Li2SrSnTe2Se2 (Fmm2)

This crystal was built from Li2SrSnSe4 (I-42m; itself a constructed crystal) by replacing 50% of the Se by Te in an ordered pattern.

Method
Our DFT code relaxed the cell in r2SCAN, with our DFT code's soft PAW datasets, plane waves to 500 eV, Gaussian smearing of 0.02 eV. That geometry also served for the hybrid HSE06 (our DFT code). A copy was also relaxed with PBEsol (our DFT code).

Computing times, on virtual CPUs of a shared AMD EPYC server
Method | k-points | One run
r2SCAN (our DFT code) | 5×5×5 | 88 s on 1 CPU
PBEsol (our DFT code) | 5×5×5 | 43 s on 1 CPU
r2SCAN+D3(BJ)-ATM (our DFT code) | 5×5×5 | 44 s on 1 CPU
r2SCAN-L (VASP) | 5×5×5 | not given
DD-PBE0 (VASP) | 3×3×3 | not given
HSE06 (our DFT code) | 3×3×3 | 59 s on 1 CPU
One run is the wall time to compute the 8-atom cell from scratch, at fixed geometry with those k-points, plus any analysis of its bands, orbitals and charges, which differs between methods. One run of DD-PBE0 (VASP) leaves out the run for its permittivity.

Spin-orbit coupling is left out of the properties listed below, though the crystal holds Te.

Structure
The crystal is orthorhombic (Fmm2). Its primitive cell in POSCAR format:
Li2SrSnTe2Se2
1.0
-3.5568 3.5568 4.2934
3.5568 -3.5568 4.2934
3.7729 3.7729 -4.2934
Li Te Se Sr Sn
2 2 2 1 1
Direct
0.7137 0.2137 0.5
0.2137 0.7137 0.5
0.5499 0.5499 0.4236
0.1263 0.1263 0.5764
0.4792 0.8932 0
0.8932 0.4792 0
0.0066 0.0066 0
0.5175 0.5175 0

Properties
Band gap (eV): r2SCAN gives 1.44, HSE06 gives 1.89, PBEsol gives 0.90
Formation energy (eV/atom): r2SCAN gives −1.156, PBEsol gives −0.981
Volume per atom (Å³): r2SCAN gives 28.81, PBEsol gives 27.25
Mean static permittivity: r2SCAN gives 12.4

In r2SCAN the gap is direct; the valence edge is mainly Se p and Te p; the conduction edge is mainly Sn s and Te p. Local-orbital BLYP in the program SIESTA has no result, as its relaxation didn't settle in 14 steps.

Stability
At 0 K, r2SCAN finds no imaginary vibration at the zone centre. Its r2SCAN energy of mixing from Li2SrSnSe4 and Li2SrSnTe4 in the I-42m structure is +17 meV/atom.